Relaxed crystal structures

ZrNbSb (Pnma), relaxed in r2SCAN:
{"group": "Pnma", "cell": {"a": 7.368, "b": 3.812, "c": 8.956}, "sites": [["Zr", "4c", 0.0578, 0.25, 0.6689], ["Nb", "4c", 0.1259, 0.25, 0.0611], ["Sb", "4c", 0.7422, 0.25, 0.1382]]}
